Relaxed structures from a DFT study of interstitial H in amorphous In-Ga-Zn oxide (In:Ga:Zn = 3:1:1)

They can include metastable forms and reference structures, such as a clean host or a free molecule. Learned potentials proposed many of the starting structures, and made any amorphous part.

A periodic cell (Ga14HIn42O98Zn14, charge +1), relaxed in r2SCAN:
169
Lattice="12.9117 0 0 0 12.9117 0 0 0 12.9117" pbc="T T T"
O 2.424 5.481 0.024
O 7.813 2.915 0.085
O 10.63 3.143 0.065
O 0.627 3.412 0.176
O 12.394 6.044 0.194
O 10.089 7.95 0.163
O 2.151 8.296 0.485
In 12.059 1.729 0.719
O 9.03 5.649 0.744
O 4.886 8.926 0.732
O 10.88 12.748 0.689
In 6.092 11.293 0.823
O 7.985 12.485 0.77
Zn 8.609 9.101 0.907
In 3.722 6.926 1.096
O 3.86 11.519 1.081
O 0.819 0.515 1.233
O 12.054 9.542 1.268
In 3.905 0.746 1.428
In 6.986 1.603 1.534
In 0.899 5.198 1.542
Ga 7.261 6.228 1.512
In 12.726 11.586 1.501
In 10.939 6.539 1.572
In 9.303 3.788 1.712
O 3.051 2.719 1.764
Zn 0.866 8.659 1.901
O 5.476 6.443 2.156
O 5.744 0.188 2.337
O 9.363 10.281 2.258
O 11.07 4.626 2.417
O 7.677 7.898 2.378
In 9.514 12.481 2.354
O 8.954 1.788 2.501
O 5.965 3.269 2.547
O 2.895 5.774 2.718
O 0.313 6.999 2.736
In 5.589 8.573 2.828
Zn 2.981 11.055 2.792
O 7.941 5.074 2.924
O 1.095 10.43 2.875
O 6.382 10.504 2.861
O 12.15 1.882 3.023
In 1.474 2.002 3.109
In 4.09 4.042 3.086
Zn 10.981 9.655 3.083
O 2.839 0.115 3.186
O 11.402 11.8 3.243
O 10.358 7.43 3.344
O 3.644 9.27 3.28
O 0.925 4.117 3.393
Zn 8.101 10.18 3.736
Zn 6.193 12.217 3.964
In 11.849 3.801 4.13
Ga 6.777 4.14 4.081
In 8.479 7.11 4.21
O 8.239 12.158 4.186
In 1.6 6.276 4.322
Zn 9.142 2.228 4.392
O 3.236 2.684 4.525
In 12.067 0.312 4.628
Ga 11.492 7.291 4.838
O 11.793 9.092 4.776
O 7.287 2.526 4.888
O 5.142 4.678 4.895
In 0.661 10.147 4.933
O 1.04 1.079 5.048
O 9.921 3.872 5.078
O 5.57 8.28 5.129
In 3.21 0.512 5.211
O 12.527 5.818 5.19
O 8.294 9.029 5.263
In 3.66 9.124 5.329
O 7.493 5.757 5.419
O 1.679 8.229 5.408
O 5.022 12.413 5.419
O 10.249 0.985 5.459
O 2.52 10.931 5.699
Zn 5.579 6.364 5.776
O 2.912 5.909 5.988
O 12.596 11.669 5.998
O 12.228 2.897 6.073
O 10.072 7.143 6.093
In 9.083 12.318 6.094
In 3.415 3.792 6.305
Ga 7.072 2.145 6.64
In 9.071 5.068 6.625
Zn 6.67 9.174 6.619
Ga 0.899 2.096 6.716
Ga 9.599 8.856 6.785
O 9.974 10.716 6.935
O 2.747 1.57 6.98
Zn 10.536 2.385 7.019
In 12.674 4.868 7.083
O 7.603 0.366 7.178
O 5.392 1.781 7.26
O 1.5 3.833 7.27
In 2.114 7.284 7.38
In 5.455 12.48 7.459
O 8.125 3.302 7.561
O 5.667 6.962 7.637
O 3.408 8.996 7.566
Ga 2.502 10.65 7.566
O 10.793 4.385 7.779
O 6.034 10.518 7.832
In 11.911 10.979 7.817
O 0.207 6.738 7.962
O 8.185 8.836 7.981
O 4.464 4.14 8.115
O 3.487 12.014 8.203
O 0.327 1.219 8.294
O 10.087 1.079 8.403
O 0.922 10.15 8.352
O 10.96 8.96 8.503
O 8.68 5.734 8.605
Ga 4.7 5.829 8.748
In 2.255 0.692 8.863
Ga 5.042 2.547 8.902
In 7.276 7.292 9.063
O 3.167 6.756 9.232
In 8.121 0.685 9.302
Zn 7.47 4.21 9.262
Ga 10.206 4.667 9.505
Zn 4.013 8.633 9.473
In 12.074 7.486 9.579
O 6.022 12.834 9.567
O 11.962 11.788 9.711
In 11.698 1.088 9.795
H 1.189 5.565 9.774
In 9.467 9.721 9.81
O 3.729 1.785 9.885
O 6.646 2.527 9.898
O 6.135 5.594 9.915
In 6.337 10.753 9.964
O 8.36 11.491 10.125
O 11.379 3.312 10.248
O 5.823 8.704 10.248
In 0.768 10.618 10.482
O 0.732 5.906 10.557
O 10.884 6.066 10.566
O 8.546 8.015 10.563
O 2.101 12.377 10.56
O 2.572 9.215 10.742
O 8.848 4.293 10.806
In 4.392 0.2 11.127
O 9.302 1.089 11.058
O 12.621 8.778 11.135
In 2.188 7.165 11.482
O 12.707 1.065 11.63
O 4.955 11.141 11.605
Zn 5.424 5.536 11.74
O 10.289 10.356 11.687
Zn 6.16 2.656 11.832
Ga 9.259 2.774 11.792
In 12.223 4.478 11.757
In 9.05 6.456 11.758
O 4.317 7.113 11.895
O 4.681 3.844 12.029
In 9.377 12.157 12.12
Ga 1.313 0.159 12.204
Ga 5.968 8.362 12.174
O 2.885 1.163 12.454
Ga 11.397 9.141 12.498
In 2.772 3.334 12.649
O 6.903 6.706 12.569
In 3.196 10.072 12.63
O 1.092 11.169 12.606
O 5.567 1.017 12.747
O 7.213 9.757 12.666

A periodic cell (Ga14HIn42O98Zn14, charge +1), relaxed in HSE06:
169
Lattice="12.9117 0 0 0 12.9117 0 0 0 12.9117" pbc="T T T"
O 7.806 2.912 0.088
O 10.62 3.119 0.066
O 2.419 5.486 0.05
O 0.634 3.411 0.163
O 12.358 5.996 0.226
O 10.102 7.949 0.178
O 2.16 8.299 0.491
In 12.055 1.718 0.697
O 9.029 5.649 0.739
O 4.879 8.943 0.724
O 10.869 12.75 0.68
In 6.085 11.275 0.832
O 7.981 12.469 0.768
Zn 8.614 9.095 0.928
In 3.711 6.927 1.11
O 3.853 11.519 1.077
O 0.804 0.515 1.214
O 12.063 9.567 1.251
In 3.898 0.742 1.423
In 6.976 1.583 1.515
In 0.9 5.199 1.542
Ga 7.254 6.233 1.522
In 12.735 11.594 1.488
In 10.907 6.503 1.585
In 9.275 3.771 1.692
O 3.033 2.706 1.779
Zn 0.862 8.662 1.897
O 5.468 6.487 2.147
O 5.738 0.169 2.308
O 9.366 10.283 2.276
In 9.515 12.477 2.341
O 7.679 7.887 2.405
O 8.932 1.774 2.491
O 5.91 3.21 2.548
O 10.997 4.609 2.465
O 2.904 5.762 2.736
O 0.336 6.989 2.724
In 5.58 8.579 2.825
Zn 2.981 11.059 2.797
O 7.894 5.014 2.878
O 1.092 10.439 2.873
O 6.373 10.499 2.866
O 12.159 1.872 3.024
In 1.453 2.003 3.105
In 4.068 4.03 3.102
Zn 11.008 9.68 3.067
O 2.843 0.137 3.188
O 11.408 11.82 3.219
O 3.648 9.267 3.284
O 0.897 4.116 3.374
O 10.36 7.406 3.352
Zn 8.092 10.195 3.738
Ga 6.754 4.089 4.04
Zn 6.186 12.233 3.955
In 11.839 3.781 4.135
In 8.494 7.163 4.234
O 8.238 12.165 4.184
In 1.586 6.263 4.316
Zn 9.139 2.193 4.384
O 3.215 2.72 4.548
In 12.084 0.291 4.626
O 11.828 9.082 4.731
Ga 11.492 7.297 4.842
O 7.289 2.512 4.888
O 5.166 4.681 4.876
In 0.679 10.132 4.925
O 1.043 1.081 5.047
O 5.559 8.278 5.133
In 3.235 0.577 5.195
O 9.936 3.798 5.152
O 12.522 5.823 5.196
In 3.646 9.081 5.321
O 8.285 9.055 5.28
O 10.269 0.95 5.45
O 7.548 5.779 5.394
O 1.68 8.201 5.409
O 5.023 12.464 5.417
O 2.529 10.875 5.691
Zn 5.641 6.355 5.76
O 2.877 5.889 5.984
O 12.603 11.641 5.985
O 12.251 2.91 6.072
O 10.081 7.182 6.099
In 9.083 12.31 6.08
In 3.389 3.81 6.328
Ga 7.078 2.141 6.641
In 9.065 5.063 6.633
Zn 6.654 9.167 6.635
Ga 0.905 2.101 6.718
Ga 9.588 8.873 6.806
O 9.991 10.725 6.92
O 2.753 1.586 6.973
Zn 10.528 2.409 6.98
In 12.677 4.875 7.083
O 7.633 0.369 7.179
O 5.411 1.763 7.27
O 1.49 3.835 7.294
In 2.118 7.264 7.382
In 5.451 12.481 7.455
O 8.093 3.327 7.552
O 5.703 6.943 7.631
O 3.397 8.973 7.57
Ga 2.507 10.631 7.552
O 10.802 4.421 7.78
O 6.029 10.532 7.832
In 11.921 10.976 7.811
O 0.224 6.73 7.992
O 8.179 8.841 8
O 4.477 4.132 8.104
O 3.48 12.011 8.168
O 0.358 1.216 8.293
O 10.095 1.146 8.429
O 0.927 10.165 8.357
O 10.947 8.977 8.523
O 8.685 5.735 8.606
Ga 4.72 5.82 8.732
In 2.277 0.683 8.847
Ga 5.052 2.539 8.898
In 7.289 7.283 9.069
O 3.189 6.738 9.213
In 8.134 0.669 9.297
Zn 7.482 4.21 9.272
Ga 10.228 4.678 9.509
Zn 4.008 8.614 9.486
In 12.072 7.504 9.58
O 6.035 12.835 9.557
O 11.977 11.804 9.685
In 11.73 1.102 9.769
H 1.192 5.614 9.794
In 9.454 9.712 9.831
O 3.743 1.763 9.872
O 6.638 2.538 9.904
O 6.138 5.601 9.915
In 6.327 10.761 9.954
O 8.35 11.475 10.121
O 11.422 3.341 10.243
O 5.823 8.717 10.262
In 0.768 10.633 10.475
O 2.102 12.384 10.546
O 0.75 5.942 10.586
O 10.889 6.088 10.561
O 8.547 8.002 10.569
O 8.875 4.287 10.804
O 2.57 9.209 10.759
In 4.402 0.209 11.133
O 9.256 1.08 11.069
O 12.596 8.808 11.121
In 2.203 7.173 11.506
O 12.701 1.061 11.616
O 4.961 11.16 11.601
Zn 5.418 5.547 11.734
O 10.268 10.362 11.693
Zn 6.14 2.674 11.832
Ga 9.247 2.765 11.793
In 12.24 4.476 11.756
In 9.067 6.462 11.768
O 4.308 7.114 11.913
O 4.66 3.859 12.037
In 9.368 12.161 12.121
Ga 1.315 0.166 12.186
Ga 5.972 8.365 12.185
O 2.884 1.167 12.454
Ga 11.387 9.153 12.497
O 6.902 6.71 12.583
In 3.2 10.075 12.627
O 1.096 11.181 12.588
O 5.552 1.038 12.746
In 2.773 3.335 12.674
O 7.21 9.749 12.698

A periodic cell (Ga14In42O98Zn14), relaxed in r2SCAN:
168
Lattice="12.9117 0 0 0 12.9117 0 0 0 12.9117" pbc="T T T"
O 2.441 5.448 0.028
O 7.832 2.883 0.074
O 10.612 3.109 0.142
O 0.64 3.423 0.12
O 10.093 7.938 0.188
O 12.384 6.034 0.267
O 2.152 8.269 0.471
In 12.088 1.753 0.683
O 4.89 8.905 0.728
O 10.9 12.745 0.699
O 9.021 5.63 0.754
In 6.096 11.276 0.817
O 7.997 12.469 0.774
Zn 8.621 9.102 0.909
In 3.715 6.912 1.074
O 3.863 11.497 1.067
O 0.829 0.527 1.236
O 12.065 9.539 1.287
In 3.914 0.727 1.422
In 6.999 1.573 1.521
Ga 7.265 6.21 1.517
In 12.735 11.589 1.506
In 0.914 5.191 1.551
In 10.91 6.503 1.599
In 9.294 3.755 1.721
O 3.061 2.698 1.757
Zn 0.877 8.64 1.889
O 5.476 6.425 2.142
O 5.75 0.162 2.33
O 9.375 10.267 2.272
O 7.685 7.876 2.39
In 9.532 12.466 2.36
O 8.944 1.752 2.522
O 5.97 3.237 2.546
O 11.003 4.626 2.515
O 2.908 5.76 2.723
O 0.343 7 2.773
In 5.595 8.552 2.821
Zn 2.992 11.037 2.783
O 7.938 5.046 2.93
O 1.108 10.423 2.876
O 6.394 10.483 2.857
O 12.158 1.865 3.041
In 1.479 1.981 3.102
In 4.099 4.026 3.072
Zn 10.998 9.632 3.097
O 2.853 0.097 3.183
O 3.663 9.265 3.287
O 11.416 11.781 3.251
O 0.933 4.089 3.376
O 10.374 7.437 3.362
Zn 8.109 10.159 3.744
Zn 6.203 12.197 3.96
Ga 6.784 4.108 4.079
In 11.868 3.777 4.164
In 8.496 7.109 4.228
O 8.242 12.137 4.191
In 1.624 6.276 4.338
Zn 9.147 2.189 4.401
O 3.26 2.668 4.52
In 12.087 0.292 4.635
Ga 11.525 7.269 4.85
O 11.814 9.073 4.796
O 7.29 2.499 4.893
O 5.16 4.665 4.886
In 0.686 10.128 4.934
O 1.06 1.066 5.05
O 5.594 8.266 5.121
In 3.222 0.49 5.211
O 9.941 3.783 5.18
O 12.542 5.779 5.189
O 8.318 9.021 5.279
In 3.685 9.114 5.337
O 7.521 5.74 5.423
O 1.713 8.227 5.408
O 5.043 12.403 5.421
O 10.265 0.944 5.456
O 2.544 10.934 5.698
Zn 5.604 6.352 5.767
O 2.961 5.919 5.988
O 12.622 11.65 6.004
O 12.256 2.892 6.096
O 10.088 7.121 6.094
In 9.093 12.289 6.095
In 3.452 3.79 6.289
Ga 7.088 2.137 6.65
Zn 6.701 9.15 6.627
Ga 0.926 2.094 6.715
In 9.093 5.069 6.652
Ga 9.643 8.829 6.822
O 9.997 10.698 6.937
O 2.767 1.549 6.981
Zn 10.536 2.41 6.985
In 12.719 4.887 7.131
O 7.627 0.357 7.181
O 1.54 3.832 7.217
O 5.408 1.763 7.264
In 2.134 7.265 7.405
In 5.478 12.465 7.462
O 8.112 3.312 7.571
O 5.721 6.953 7.623
O 3.429 8.999 7.56
Ga 2.524 10.648 7.565
O 10.832 4.403 7.818
O 0.165 6.843 7.815
O 6.065 10.506 7.831
In 11.928 10.945 7.82
O 8.211 8.822 7.991
O 4.503 4.134 8.101
O 3.515 12.005 8.212
O 0.353 1.241 8.311
O 10.098 1.126 8.4
O 0.946 10.165 8.36
O 10.99 8.929 8.517
O 8.693 5.73 8.621
Ga 4.736 5.828 8.728
In 2.272 0.681 8.865
Ga 5.058 2.539 8.902
In 7.3 7.291 9.079
O 3.237 6.783 9.211
In 8.148 0.684 9.304
Zn 7.48 4.204 9.276
Ga 10.217 4.673 9.537
Zn 4.028 8.65 9.478
In 12.197 7.433 9.614
O 6.052 12.818 9.57
O 11.95 11.79 9.704
In 11.706 1.102 9.79
In 9.526 9.703 9.841
O 3.749 1.771 9.886
O 6.658 2.512 9.898
O 6.15 5.59 9.917
In 6.382 10.739 9.966
O 8.399 11.482 10.115
O 11.358 3.32 10.336
O 5.839 8.7 10.25
O 0.681 6.03 10.513
In 0.768 10.617 10.489
O 10.862 6.091 10.578
O 8.54 8.029 10.594
O 2.114 12.364 10.558
O 2.576 9.209 10.734
O 8.839 4.292 10.82
In 4.413 0.178 11.12
O 9.333 1.091 11.056
O 12.57 8.857 11.125
In 2.198 7.081 11.396
O 12.721 1.034 11.62
In 12.407 4.637 11.629
O 4.98 11.124 11.6
Zn 5.432 5.519 11.737
O 10.255 10.348 11.746
Zn 6.19 2.642 11.833
Ga 9.325 2.786 11.792
In 9.062 6.453 11.771
O 4.32 7.093 11.881
O 4.704 3.822 12.031
In 9.4 12.174 12.126
Ga 1.33 0.146 12.203
Ga 5.977 8.346 12.172
O 2.903 1.145 12.448
Ga 11.396 9.137 12.524
In 2.786 3.317 12.639
O 6.906 6.693 12.571
In 3.194 10.035 12.623
O 1.102 11.171 12.619
O 5.58 0.997 12.742
O 7.215 9.74 12.678

A periodic cell (Ga14HIn42O98Zn14, charge -1), relaxed in r2SCAN:
169
Lattice="12.9117 0 0 0 12.9117 0 0 0 12.9117" pbc="T T T"
O 7.934 2.8 0.003
O 10.685 3.016 0.142
O 12.316 5.716 0.113
O 10.125 7.898 0.264
O 2.134 8.307 0.382
O 0.646 3.222 0.514
O 9.029 5.589 0.748
O 4.876 8.838 0.79
In 6.061 11.342 0.833
O 7.989 12.473 0.829
O 10.866 12.737 0.757
In 12.105 1.662 0.909
Zn 8.578 9.068 0.944
In 3.663 6.942 1.041
O 3.833 11.497 1.133
O 0.819 0.359 1.189
O 12.041 9.513 1.24
Ga 7.233 6.109 1.426
In 3.882 0.773 1.474
In 7.034 1.519 1.455
In 0.93 5.114 1.48
In 12.734 11.498 1.46
In 11.001 6.392 1.602
In 9.256 3.698 1.655
O 3.125 2.786 1.825
O 5.391 5.995 1.845
Zn 0.847 8.563 1.792
O 5.733 0.169 2.323
O 9.299 10.214 2.349
O 7.476 7.786 2.355
In 9.523 12.418 2.428
O 8.992 1.716 2.54
O 6.078 3.112 2.499
O 10.945 4.505 2.542
O 0.17 6.912 2.585
In 4.324 4.28 2.697
O 2.82 5.868 2.728
In 5.571 8.693 2.829
O 1.102 10.317 2.8
Zn 2.954 11.05 2.85
O 7.916 5.014 2.915
O 6.458 10.556 2.871
Zn 10.965 9.584 3.037
O 12.388 1.784 3.192
O 11.435 11.701 3.216
O 2.816 0.135 3.253
O 10.199 7.369 3.309
O 3.621 9.245 3.287
In 1.694 2.125 3.367
O 0.899 4.136 3.444
Zn 8.102 10.224 3.91
Ga 6.785 4.015 4.047
Zn 6.287 12.285 3.962
In 11.841 3.709 4.187
In 8.323 7.095 4.198
In 1.379 6.117 4.29
O 8.318 12.196 4.296
Zn 9.154 2.125 4.418
In 12.205 0.128 4.608
O 5.108 4.636 4.671
O 11.79 8.977 4.692
O 3.251 2.462 4.847
Ga 11.265 7.248 4.834
In 0.7 9.91 4.834
O 7.299 2.447 4.925
O 5.606 8.232 4.995
O 12.238 5.763 5.118
In 3.266 0.335 5.344
O 1.137 0.881 5.324
O 9.977 3.657 5.31
In 3.677 8.957 5.341
O 10.443 0.956 5.422
O 7.489 5.632 5.407
O 1.733 7.977 5.365
O 8.197 8.982 5.359
O 5.134 12.322 5.415
O 2.513 10.774 5.483
Zn 5.658 6.357 5.695
O 12.702 11.467 5.917
O 12.463 3.003 6.182
O 1.726 5.184 6.204
O 9.945 7.157 6.156
In 3.511 3.941 6.321
In 9.154 12.495 6.272
Ga 6.963 2.166 6.679
In 9.069 5.053 6.672
O 3.985 6.204 6.655
Ga 0.841 1.863 6.846
Ga 9.538 8.912 6.841
Zn 6.583 9.071 6.828
O 10.027 10.75 6.777
Zn 10.614 2.433 6.977
In 12.727 4.95 7.039
O 7.494 0.379 7.217
O 5.265 1.754 7.263
In 2.211 7.11 7.376
Ga 2.455 10.842 7.38
O 3.302 9.12 7.504
In 5.379 12.445 7.49
O 3.217 12.501 7.474
O 2.233 2.712 7.641
O 7.975 3.378 7.584
O 6.138 7.271 7.624
In 11.927 10.925 7.731
O 10.879 4.352 7.826
O 0.261 6.726 8.043
O 5.78 10.449 7.986
O 4.729 4.198 8.088
O 9.96 1.007 8.229
O 8.261 9.119 8.165
O 0.964 10.359 8.342
O 0.127 1.164 8.415
Ga 4.869 6.039 8.418
O 11.008 8.977 8.393
O 8.79 5.771 8.629
Ga 5.059 2.595 8.909
O 3.37 6.897 9.219
In 7.485 7.409 9.217
In 8.013 0.731 9.326
Zn 7.44 4.285 9.295
Zn 4.102 8.806 9.344
Ga 10.224 4.706 9.522
In 1.811 1.792 9.565
In 12.075 7.544 9.578
O 5.911 12.801 9.573
O 11.632 11.63 9.672
In 11.448 0.919 9.823
O 6.18 5.721 9.814
In 9.671 9.917 9.827
O 6.703 2.497 9.9
O 3.846 1.944 10.056
In 6.383 10.761 10.057
O 8.346 11.579 10.168
O 5.908 8.729 10.313
O 11.069 3.141 10.361
In 0.83 10.702 10.415
O 2.065 12.646 10.448
O 11.077 5.997 10.537
H 0.808 6.632 10.6
O 8.908 8.064 10.579
O 2.658 9.347 10.671
O 1.388 3.478 10.762
O 8.831 4.396 10.848
O 9.372 1.071 10.987
O 12.442 8.986 11.041
In 4.301 0.192 11.111
In 2.335 7.152 11.257
O 12.638 1.03 11.602
Zn 5.446 5.54 11.611
Ga 9.454 2.818 11.683
In 12.465 4.033 11.733
O 4.939 11.152 11.656
Zn 6.185 2.641 11.846
In 9.202 6.437 11.783
O 4.355 7.118 11.887
O 10.134 10.382 11.865
Ga 1.283 0.168 12.211
O 4.787 3.882 12.192
Ga 5.974 8.337 12.206
In 9.357 12.238 12.179
In 2.741 3.346 12.442
O 2.879 1.146 12.522
O 6.988 6.735 12.496
Ga 11.322 9.149 12.496
O 1.129 11.154 12.489
In 3.182 10.078 12.627
O 5.586 0.959 12.714
O 7.173 9.761 12.733
O 2.417 5.465 12.889

A periodic cell (Ga14HIn42O98Zn14, charge -1), relaxed in HSE06:
169
Lattice="12.9117 0 0 0 12.9117 0 0 0 12.9117" pbc="T T T"
O 7.941 2.804 0
O 2.413 5.453 0.014
O 12.29 5.648 0.104
O 10.68 2.975 0.16
O 10.142 7.902 0.253
O 2.143 8.313 0.383
O 0.655 3.199 0.557
O 10.873 12.716 0.746
O 9.027 5.596 0.75
O 4.867 8.806 0.801
In 6.068 11.348 0.827
O 8.008 12.465 0.804
In 12.102 1.647 0.939
In 3.657 6.932 1.041
Zn 8.572 9.043 0.959
O 3.842 11.49 1.139
O 0.813 0.359 1.196
O 12.048 9.542 1.211
In 7.044 1.51 1.428
Ga 7.211 6.087 1.432
In 3.894 0.773 1.492
In 0.918 5.109 1.478
In 12.75 11.505 1.456
In 9.254 3.692 1.644
In 10.992 6.367 1.589
O 3.127 2.779 1.849
O 5.368 5.943 1.805
Zn 0.84 8.567 1.782
O 5.751 0.155 2.289
O 9.305 10.213 2.343
O 7.439 7.759 2.378
In 9.527 12.416 2.405
O 8.992 1.707 2.532
O 6.029 3.048 2.489
O 10.926 4.493 2.552
O 0.161 6.899 2.551
In 4.313 4.284 2.693
O 2.825 5.882 2.751
In 5.559 8.717 2.831
O 1.089 10.319 2.808
O 7.886 4.948 2.88
O 6.456 10.558 2.868
Zn 2.944 11.06 2.856
Zn 10.99 9.617 3.004
O 12.402 1.784 3.217
O 11.44 11.735 3.205
O 2.824 0.154 3.268
O 10.177 7.335 3.299
O 3.624 9.258 3.292
In 1.693 2.135 3.376
O 0.891 4.143 3.44
Zn 8.103 10.231 3.893
Zn 6.284 12.297 3.95
Ga 6.763 3.951 3.998
In 11.844 3.718 4.19
In 8.318 7.119 4.202
In 1.369 6.116 4.282
O 8.327 12.193 4.278
Zn 9.175 2.123 4.414
In 12.208 0.126 4.628
O 5.129 4.619 4.647
O 11.805 8.969 4.631
Ga 11.25 7.258 4.811
In 0.686 9.915 4.841
O 7.319 2.435 4.92
O 3.217 2.477 4.87
O 5.579 8.227 4.995
O 12.232 5.782 5.1
O 9.992 3.654 5.323
In 3.653 8.942 5.327
In 3.266 0.363 5.358
O 1.126 0.875 5.357
O 10.445 0.942 5.439
O 7.518 5.671 5.398
O 1.726 7.966 5.359
O 8.194 8.993 5.35
O 5.136 12.372 5.406
O 2.494 10.75 5.481
Zn 5.657 6.338 5.681
O 12.652 11.441 5.927
O 12.471 3.04 6.188
O 1.699 5.197 6.206
O 9.975 7.192 6.167
In 9.156 12.468 6.236
In 3.493 3.954 6.329
O 3.974 6.158 6.643
Ga 6.99 2.152 6.672
In 9.058 5.047 6.669
Ga 0.849 1.906 6.849
Ga 9.52 8.92 6.834
Zn 6.553 9.05 6.826
O 10.015 10.752 6.824
Zn 10.623 2.445 6.994
In 12.695 5 7.024
O 7.54 0.374 7.215
O 5.304 1.734 7.262
In 2.214 7.098 7.364
Ga 2.461 10.826 7.37
O 3.238 12.476 7.449
O 3.31 9.106 7.489
In 5.392 12.447 7.476
O 2.27 2.709 7.635
O 7.979 3.381 7.564
O 6.097 7.258 7.629
O 10.877 4.388 7.836
In 11.925 10.932 7.776
O 5.807 10.468 7.966
O 4.741 4.174 8.074
O 0.27 6.745 8.057
O 8.247 9.061 8.158
O 9.99 1.041 8.276
O 0.977 10.357 8.341
O 0.147 1.264 8.44
Ga 4.848 6.009 8.415
O 10.989 9.018 8.466
O 8.765 5.765 8.617
Ga 5.088 2.578 8.896
O 3.355 6.881 9.201
In 7.438 7.369 9.207
In 8.041 0.714 9.322
Zn 7.453 4.274 9.293
Zn 4.078 8.777 9.356
Ga 10.234 4.75 9.533
In 1.852 1.82 9.561
In 12.107 7.586 9.585
O 5.917 12.802 9.559
O 11.798 11.72 9.685
In 11.492 0.953 9.833
O 6.159 5.697 9.81
In 9.547 9.831 9.832
O 6.729 2.482 9.886
O 3.879 1.933 10.045
In 6.346 10.773 10.04
O 8.327 11.555 10.158
O 5.88 8.749 10.322
O 11.087 3.186 10.385
In 0.836 10.754 10.408
O 11.007 6.108 10.505
O 2.082 12.692 10.459
H 0.826 6.607 10.616
O 8.761 8.053 10.627
O 2.659 9.36 10.684
O 1.424 3.456 10.803
O 8.847 4.4 10.849
O 9.381 1.064 10.993
In 4.309 0.204 11.121
O 12.494 8.991 11.058
In 2.321 7.185 11.274
O 12.648 1.081 11.632
Zn 5.428 5.544 11.616
Ga 9.465 2.816 11.682
O 4.941 11.171 11.662
Zn 6.189 2.638 11.83
In 12.5 3.944 11.77
In 9.192 6.44 11.791
O 10.149 10.378 11.797
O 4.33 7.116 11.882
Ga 1.294 0.201 12.218
O 4.784 3.871 12.175
Ga 5.97 8.332 12.212
In 9.379 12.226 12.162
O 2.9 1.151 12.549
In 2.762 3.345 12.475
O 6.966 6.725 12.514
Ga 11.33 9.159 12.472
O 1.154 11.185 12.48
In 3.181 10.089 12.63
O 5.601 0.96 12.705
O 7.156 9.748 12.771
